Relaxed structures from a DFT study of gaseous BeS; name: beryllium monosulfide

They can include metastable forms and fragments. An ion may have rearranged or come apart. Learned potentials proposed many of the starting structures.

The neutral form of BeS (1 Be and 1 S atoms, singlet), relaxed in ωB97X-D3(BJ):
2
pbc="F F F"
Be 0.549 0.664 0.101
S -0.549 -0.664 -0.101

The cation of BeS (1 Be and 1 S atoms, charge +1, doublet), relaxed in ωB97X-D3(BJ):
2
pbc="F F F"
Be 0.563 0.721 0.093
S -0.563 -0.721 -0.093

The anion of BeS (1 Be and 1 S atoms, charge -1, doublet), relaxed in ωB97X-D3(BJ):
2
pbc="F F F"
Be 0.555 0.711 0.092
S -0.555 -0.711 -0.092
